Relaxed structures from a DFT study of the Cu adatom on Al-terminated D513 Cu2Al3(0001)

They can include metastable forms and reference structures, such as a clean host or a free molecule. Learned potentials proposed many of the starting structures, and made any amorphous part.

A slab (Al54Cu37), relaxed in r2SCAN with the first 36 atoms held:
91
Lattice="6.1526 -10.6565 0 6.1526 10.6565 0 0 0 24" pbc="T T F"
Cu 6.153 -5.92 6.5
Cu 4.102 -2.368 6.5
Cu 8.203 -2.368 6.5
Cu 2.051 1.184 6.5
Cu 6.153 1.184 6.5
Cu 10.254 1.184 6.5
Cu 4.102 4.736 6.5
Cu 8.203 4.736 6.5
Cu 6.153 8.288 6.5
Al 4.102 -7.104 7.297
Al 2.051 -3.552 7.297
Al 6.153 -3.552 7.297
Al 0 0 7.297
Al 4.102 0 7.297
Al 8.203 0 7.297
Al 2.051 3.552 7.297
Al 6.153 3.552 7.297
Al 4.102 7.104 7.297
Cu 6.153 -8.288 8.094
Cu 4.102 -4.736 8.094
Cu 8.203 -4.736 8.094
Cu 2.051 -1.184 8.094
Cu 6.153 -1.184 8.094
Cu 10.254 -1.184 8.094
Cu 4.102 2.368 8.094
Cu 8.203 2.368 8.094
Cu 6.153 5.92 8.094
Al 6.153 -5.92 9.045
Al 4.102 -2.368 9.045
Al 8.203 -2.368 9.045
Al 2.051 1.184 9.045
Al 6.153 1.184 9.045
Al 10.254 1.184 9.045
Al 4.102 4.736 9.045
Al 8.203 4.736 9.045
Al 6.153 8.288 9.045
Al 6.144 -8.283 10.622
Al 4.102 -4.736 10.63
Al 8.203 -4.735 10.625
Al 2.051 -1.194 10.621
Al 6.153 -1.184 10.625
Al 10.253 -1.184 10.625
Al 4.111 2.373 10.621
Al 8.204 2.368 10.629
Al 6.152 5.921 10.629
Cu 2.051 1.184 11.397
Cu 6.153 -5.921 11.47
Cu 4.102 -2.367 11.469
Cu 8.203 -2.368 11.461
Cu 6.152 1.184 11.469
Cu 10.255 1.184 11.47
Cu 4.101 4.736 11.47
Cu 8.203 4.736 11.459
Cu 6.153 8.289 11.47
Al 8.204 -7.092 12.327
Al 6.152 -3.553 12.33
Al 4.112 -0.006 12.327
Al 8.204 0.001 12.33
Al 12.294 -0.007 12.327
Al 6.159 3.556 12.328
Al 10.248 3.556 12.329
Al 4.102 7.104 12.33
Al 8.204 7.097 12.329
Al 2.05 1.184 13.74
Al 6.151 -5.941 13.977
Al 4.083 -2.359 13.977
Al 8.203 -2.368 13.957
Al 6.136 1.196 13.977
Al 10.272 1.197 13.977
Al 4.104 4.716 13.977
Al 8.204 4.736 13.965
Al 6.172 8.297 13.978
Cu 6.15 -3.553 14.786
Cu 0.043 0.024 14.835
Cu 4.059 0.025 14.834
Cu 8.204 0.004 14.786
Cu 2.052 3.503 14.834
Cu 6.157 3.555 14.799
Cu 10.25 3.555 14.799
Cu 4.105 7.103 14.786
Cu 8.204 7.1 14.799
Al 4.1 -4.737 15.442
Al 8.203 -4.74 15.41
Al 6.149 -1.182 15.411
Al 10.258 -1.182 15.41
Al 8.204 2.371 15.442
Al 6.155 5.919 15.442
Al 6.107 -8.262 15.542
Al 2.052 -1.236 15.541
Al 4.147 2.394 15.54
Cu 2.05 1.185 16.074

A slab (Al54Cu37), relaxed in r2SCAN with the first 36 atoms held:
91
Lattice="6.1526 -10.6565 0 6.1526 10.6565 0 0 0 24" pbc="T T F"
Cu 6.153 -5.92 6.5
Cu 4.102 -2.368 6.5
Cu 8.203 -2.368 6.5
Cu 2.051 1.184 6.5
Cu 6.153 1.184 6.5
Cu 10.254 1.184 6.5
Cu 4.102 4.736 6.5
Cu 8.203 4.736 6.5
Cu 6.153 8.288 6.5
Al 4.102 -7.104 7.297
Al 2.051 -3.552 7.297
Al 6.153 -3.552 7.297
Al 0 0 7.297
Al 4.102 0 7.297
Al 8.203 0 7.297
Al 2.051 3.552 7.297
Al 6.153 3.552 7.297
Al 4.102 7.104 7.297
Cu 6.153 -8.288 8.094
Cu 4.102 -4.736 8.094
Cu 8.203 -4.736 8.094
Cu 2.051 -1.184 8.094
Cu 6.153 -1.184 8.094
Cu 10.254 -1.184 8.094
Cu 4.102 2.368 8.094
Cu 8.203 2.368 8.094
Cu 6.153 5.92 8.094
Al 6.153 -5.92 9.045
Al 4.102 -2.368 9.045
Al 8.203 -2.368 9.045
Al 2.051 1.184 9.045
Al 6.153 1.184 9.045
Al 10.254 1.184 9.045
Al 4.102 4.736 9.045
Al 8.203 4.736 9.045
Al 6.153 8.288 9.045
Al 6.144 -8.284 10.626
Al 4.102 -4.746 10.626
Al 8.204 -4.736 10.626
Al 2.038 -1.191 10.616
Al 6.165 -1.191 10.616
Al 10.254 -1.185 10.626
Al 4.102 2.383 10.616
Al 8.212 2.373 10.626
Al 6.152 5.921 10.626
Cu 4.102 -2.377 11.445
Cu 2.043 1.189 11.445
Cu 6.16 1.189 11.445
Cu 6.152 -5.92 11.468
Cu 8.205 -2.369 11.468
Cu 10.254 1.185 11.468
Cu 4.102 4.738 11.468
Cu 8.204 4.736 11.468
Cu 6.151 8.288 11.468
Al 4.102 0 12.21
Al 4.102 -7.104 12.338
Al 8.202 -7.1 12.322
Al 6.156 -3.555 12.323
Al 8.208 -0.001 12.323
Al 12.301 -0.001 12.323
Al 6.154 3.557 12.322
Al 4.102 7.104 12.335
Al 8.2 7.101 12.323
Al 4.102 -2.393 13.92
Al 2.029 1.197 13.92
Al 6.174 1.197 13.92
Al 6.151 -5.921 13.976
Al 8.19 -2.36 13.976
Al 10.254 1.186 13.976
Al 4.102 4.721 13.976
Al 8.205 4.735 13.975
Al 6.166 8.296 13.976
Cu 4.102 0 14.599
Cu 4.102 -7.104 14.801
Cu 2.058 -3.54 14.795
Cu 6.145 -3.54 14.795
Cu 0.014 0 14.795
Cu 8.189 0 14.795
Cu 2.058 3.54 14.794
Cu 6.146 3.54 14.794
Cu 4.102 7.104 14.793
Al 6.158 -8.291 15.443
Al 4.102 -4.73 15.443
Al 8.2 -4.738 15.424
Al 10.254 -1.18 15.424
Al 8.198 2.365 15.443
Al 6.156 5.919 15.424
Al 2.074 -1.171 15.498
Al 6.129 -1.17 15.498
Al 4.102 2.342 15.499
Cu 4.1 0.009 16.847

A slab (Al54Cu37), relaxed in r2SCAN with the first 36 atoms held:
91
Lattice="6.1526 -10.6565 0 6.1526 10.6565 0 0 0 24" pbc="T T F"
Cu 6.153 -5.92 6.5
Cu 4.102 -2.368 6.5
Cu 8.203 -2.368 6.5
Cu 2.051 1.184 6.5
Cu 6.153 1.184 6.5
Cu 10.254 1.184 6.5
Cu 4.102 4.736 6.5
Cu 8.203 4.736 6.5
Cu 6.153 8.288 6.5
Al 4.102 -7.104 7.297
Al 2.051 -3.552 7.297
Al 6.153 -3.552 7.297
Al 0 0 7.297
Al 4.102 0 7.297
Al 8.203 0 7.297
Al 2.051 3.552 7.297
Al 6.153 3.552 7.297
Al 4.102 7.104 7.297
Cu 6.153 -8.288 8.094
Cu 4.102 -4.736 8.094
Cu 8.203 -4.736 8.094
Cu 2.051 -1.184 8.094
Cu 6.153 -1.184 8.094
Cu 10.254 -1.184 8.094
Cu 4.102 2.368 8.094
Cu 8.203 2.368 8.094
Cu 6.153 5.92 8.094
Al 6.153 -5.92 9.045
Al 4.102 -2.368 9.045
Al 8.203 -2.368 9.045
Al 2.051 1.184 9.045
Al 6.153 1.184 9.045
Al 10.254 1.184 9.045
Al 4.102 4.736 9.045
Al 8.203 4.736 9.045
Al 6.153 8.288 9.045
Al 6.142 -8.28 10.617
Al 4.105 -4.734 10.628
Al 8.208 -4.731 10.624
Al 2.052 -1.197 10.617
Al 6.16 -1.183 10.624
Al 10.252 -1.186 10.621
Al 4.115 2.375 10.619
Al 8.204 2.365 10.629
Al 6.15 5.922 10.629
Cu 2.054 1.186 11.396
Cu 6.156 -5.919 11.465
Cu 4.104 -2.366 11.465
Cu 8.209 -2.365 11.462
Cu 6.152 1.185 11.477
Cu 10.252 1.184 11.466
Cu 4.102 4.735 11.478
Cu 8.203 4.736 11.456
Cu 6.151 8.287 11.466
Al 4.099 -7.101 12.315
Al 8.203 -7.087 12.304
Al 2.053 -3.557 12.315
Al 6.159 -3.549 12.32
Al 4.117 -0.009 12.304
Al 8.196 0.008 12.33
Al 12.294 -0.006 12.291
Al 6.158 3.555 12.304
Al 4.105 7.094 12.33
Al 2.052 1.185 13.729
Al 6.151 -5.927 13.964
Al 4.095 -2.366 13.964
Al 8.214 -2.362 13.954
Al 6.124 1.212 14.008
Al 10.277 1.192 13.963
Al 4.111 4.698 14.008
Al 8.227 4.75 13.958
Al 6.171 8.304 13.963
Cu 4.105 -7.088 14.783
Cu 8.166 -7.142 14.828
Cu 2.066 -3.557 14.783
Cu 6.154 -3.552 14.78
Cu 0.063 0.036 14.804
Cu 4.05 -0.014 14.828
Cu 8.212 0.008 14.787
Cu 6.207 3.584 14.764
Cu 4.113 7.108 14.787
Cu 4.118 2.377 15.043
Al 4.109 -4.732 15.446
Al 8.201 -4.719 15.397
Al 6.166 -1.194 15.396
Al 10.267 -1.177 15.405
Al 8.237 2.377 15.417
Al 6.177 5.945 15.417
Al 6.085 -8.26 15.491
Al 2.042 -1.256 15.491
Al 2.235 1.291 16.294
